Relaxed surfaces of Bi12GeO20 (I23)

Miller indices refer to the conventional cell with roughly a = 10.1 Å. A slab's termination, or an adsorbate's site, needn't be the most stable one. Unless it was free, the lattice is the bulk crystal's, which may come from another functional.

A (310) slab (48 Bi, 4 Ge and 80 O atoms), relaxed in r2SCAN:
132
Lattice="10.1913 0 0 -5.0957 16.1139 0 0 0 27.2735" pbc="T T F"
Bi 2.52 8.451 7.31
Bi 6.164 8.746 7.461
O 5.54 10.691 7.51
O 3.964 2.276 7.62
O 2.664 6.259 7.618
Bi 3.058 0.303 7.918
O 0.528 7.834 7.879
Bi 0.475 5.771 7.978
Bi 6.719 0.136 8.087
O 1.208 1.072 8.226
O 5.396 4.786 8.326
O 2.596 14.31 8.324
O 8.532 0.955 8.548
O 4.431 8.114 8.469
Bi 5.634 12.532 8.512
O -2.731 14.107 8.523
Ge 4.927 3.15 8.77
O 2.193 9.814 8.893
O 7.349 8.669 9.139
O 0.007 12.401 9.328
Bi 4.923 15.797 9.349
O 6.145 2.015 9.381
Bi 3.747 5.911 9.456
Bi 0.04 10.32 9.497
O -1.094 5.775 9.596
O -3.019 11.7 9.729
O 1.527 5.337 9.789
O 0.557 15.301 9.867
O 3.225 0.604 10.048
Bi 7.154 6.287 10.113
O 3.95 3.662 10.187
Bi -1.792 13.45 10.241
Bi 2.011 13.616 10.174
Bi 1.836 2.466 10.426
O 4.404 12.33 10.417
Bi 8.485 2.785 10.527
O 0.07 1.107 10.892
Bi 3.236 9.705 10.922
O 3.273 15.266 10.853
Bi 6.873 9.858 11.018
O 1.29 10.47 11.258
Bi 5.006 0.59 11.371
O 7.237 4.514 11.406
O -1.344 10.332 11.438
O -3.83 14.15 11.421
O 2.633 7.734 11.537
Bi 0.346 5.737 11.584
O -0.009 3.691 11.712
O 7.754 7.539 11.754
Ge 5.235 12.907 11.922
O 7.632 1.822 12.169
O 2.607 2.07 12.376
O 5.087 5.968 12.362
Bi 5.432 3.907 12.508
O 6.146 11.55 12.617
O 2.183 5.168 12.691
O -1.229 15.383 12.696
Bi 3.404 16.013 12.811
Bi -0.122 9.079 12.883
O 1.423 15.29 12.901
O 4.098 13.438 13.144
O 5.355 8.6 13.174
O 3.171 10.375 13.166
Bi -3.177 15.956 13.229
Bi 3.38 6.896 13.313
Bi 1.929 12.112 13.556
Bi 7.024 7.225 13.718
Bi 1.918 3.38 14.044
Bi -1.715 12.441 13.96
O -0.999 5.898 14.131
O -1.925 8.962 14.107
O 0.259 10.737 14.1
O 6.518 4.047 14.372
Bi 4.973 10.258 14.39
Bi 8.5 3.324 14.462
O 3.866 3.954 14.577
O -2.912 14.169 14.582
O 1.049 7.787 14.657
Bi 0.337 15.43 14.765
O 2.607 1.152 14.898
O -0.009 13.369 14.912
O 7.632 1.401 15.104
Ge 0.139 6.43 15.352
O 2.657 11.797 15.52
O 5.088 15.646 15.564
O -2.462 11.602 15.737
Bi 5.443 13.6 15.69
O 3.752 9.005 15.835
Bi 5.006 2.633 15.902
O 1.266 5.187 15.853
O 2.142 14.823 15.867
O 6.386 8.867 16.015
Bi 1.777 9.479 16.256
O 0.069 2.115 16.382
O 8.368 4.07 16.421
Bi -1.86 9.632 16.351
Bi 8.485 0.438 16.746
Bi 1.837 0.757 16.847
O -0.691 7.007 16.858
Bi 3.303 5.887 17.033
Bi 7.107 5.721 17.1
O -1.144 15.675 17.085
O 3.225 2.62 17.225
Bi 2.058 13.05 17.16
O 5.652 4.036 17.407
O 2.077 7.637 17.544
O -3.568 13.999 17.485
O 4.002 13.56 17.677
Bi 5.135 9.017 17.776
Bi -1.349 13.425 17.818
O 6.145 1.207 17.893
Bi -0.173 3.54 17.924
O 5.103 6.936 17.945
O 2.253 10.669 18.135
O -2.903 9.522 18.381
Ge 4.927 0.073 18.503
O 8.533 2.268 18.726
O 2.365 5.23 18.751
Bi 0.54 6.806 18.762
O -0.665 11.222 18.804
O 7.691 5.027 18.95
O 0.299 14.551 18.949
O 1.208 2.152 19.049
Bi 6.719 3.087 19.186
Bi 5.572 13.566 19.295
Bi 3.058 2.92 19.355
O 5.624 11.502 19.395
O 3.962 0.946 19.652
O -2.432 13.077 19.656
O 0.447 8.646 19.766
Bi 1.068 10.592 19.812
Bi -2.576 10.885 19.964

A (301) slab (48 Bi, 4 Ge and 80 O atoms), relaxed in r2SCAN:
132
Lattice="10.1913 0 0 5.0957 16.1139 0 0 0 29.1185" pbc="T T F"
Bi 6.958 1.71 7.296
O 7.8 3.44 7.976
Bi 10.644 12.965 8.248
O 5.286 1.831 8.479
O 12.63 12.551 8.519
O 8.272 0.908 8.728
O 2.155 6.045 8.715
O 11.542 9.247 8.748
O 8.44 15.404 8.87
Bi 9.731 2.53 9.147
Bi 3.037 7.846 9.204
O 11.155 14.75 9.309
O 5.309 12.525 9.417
O 9.751 11.453 9.457
Bi 13.218 14.826 9.775
Bi 3.273 4.4 9.9
Bi 6.737 14.808 9.874
Bi 4.603 0.565 10.016
Bi 6.765 4.273 10.023
Ge 10.467 9.861 9.962
Bi 13.777 11.479 10.051
O 4.587 6.507 10.249
O 2.946 2.015 10.283
Bi 10.403 6.191 10.333
O 8.73 3.759 10.53
O 9.273 8.715 10.503
Bi 6.957 11.294 10.457
O 11.558 4.351 10.721
O 10.17 1.241 10.794
O 7.701 13.224 10.843
O 12.074 7.416 10.977
O 13.014 13.087 11.197
O 6.118 2.693 11.395
O 11.381 10.429 11.387
O 7.089 5.717 11.646
O 12.741 15.728 11.655
O 7.411 15.726 11.757
O 5.335 11.537 11.883
Bi 1.798 1.65 12.047
O 4.04 4.457 12.085
O 6.43 8.749 12.061
Bi 5.259 6.884 12.187
O 3.749 9 12.258
O 8.231 10.962 12.318
O 10.081 6.144 12.448
Bi 10.058 12.155 12.41
Bi 8.421 1.376 12.487
Ge 5.061 3.167 12.757
Bi 8.393 8.809 12.791
Bi 11.98 8.612 12.854
Bi 13.564 13.707 13.24
O 4.044 1.841 13.286
Bi 8.418 5.036 13.342
Bi 6.876 13.996 13.365
O 10.02 0.33 13.467
Bi 4.975 10.277 13.499
Bi 1.789 4.911 13.611
Bi 10.368 15.568 13.602
O 13.408 11.638 13.81
O 8.846 13.602 13.823
O 11.598 13.787 13.886
O 2.598 6.788 13.966
O 6.066 3.718 14.091
O 10.34 10.926 14.102
O 7.047 0.672 14.163
O 7.628 6.697 14.266
O 7.628 9.417 14.853
O 10.34 5.188 15.016
O 6.066 12.396 15.027
O 7.047 15.442 14.956
O 1.406 2.327 15.232
O 12.789 9.326 15.152
O 8.846 2.512 15.296
O 3.216 4.476 15.309
Bi 0.177 0.546 15.517
Bi 11.98 11.203 15.507
Bi 4.975 5.837 15.619
O 10.02 15.784 15.652
Bi 6.876 2.118 15.754
Bi 8.418 11.078 15.776
O 14.235 14.273 15.833
Bi 3.373 2.407 15.879
Bi 8.393 7.305 16.327
Bi 11.98 7.502 16.265
Ge 5.061 12.947 16.362
Bi 8.421 14.738 16.632
Bi 10.058 3.959 16.709
O 10.081 9.97 16.67
O 8.231 5.152 16.8
O 3.749 7.114 16.86
Bi 5.259 9.23 16.931
O 4.04 11.657 17.034
O 6.43 7.365 17.058
Bi 11.989 14.464 17.072
O 5.335 4.577 17.236
O 7.411 0.388 17.361
O 2.549 0.386 17.463
O 7.089 10.397 17.473
O 11.381 5.685 17.731
O 6.118 13.421 17.724
O 2.822 3.027 17.922
O 12.074 8.698 18.142
O 7.701 2.89 18.276
O 10.17 14.873 18.324
O 11.558 11.762 18.398
O 9.273 7.399 18.616
O 8.73 12.355 18.588
Bi 6.957 4.82 18.661
Bi 10.403 9.923 18.785
O 13.137 14.099 18.836
O 4.587 9.607 18.869
Bi 3.585 4.635 19.067
Bi 6.765 11.841 19.095
Bi 14.795 15.549 19.102
Bi 6.737 1.306 19.244
Ge 10.467 6.253 19.156
Bi 13.465 11.714 19.219
Bi 3.027 1.288 19.343
O 5.309 3.589 19.701
O 9.751 4.661 19.661
O 0.964 1.364 19.809
Bi 3.037 8.268 19.914
Bi 9.731 13.583 19.971
O 8.44 0.71 20.248
O 11.542 6.867 20.371
O 12.346 10.069 20.403
O 8.272 15.206 20.391
O 2.439 3.563 20.599
O 5.286 14.283 20.64
Bi 10.644 3.149 20.87
O 7.8 12.674 21.143
Bi 6.958 14.404 21.822
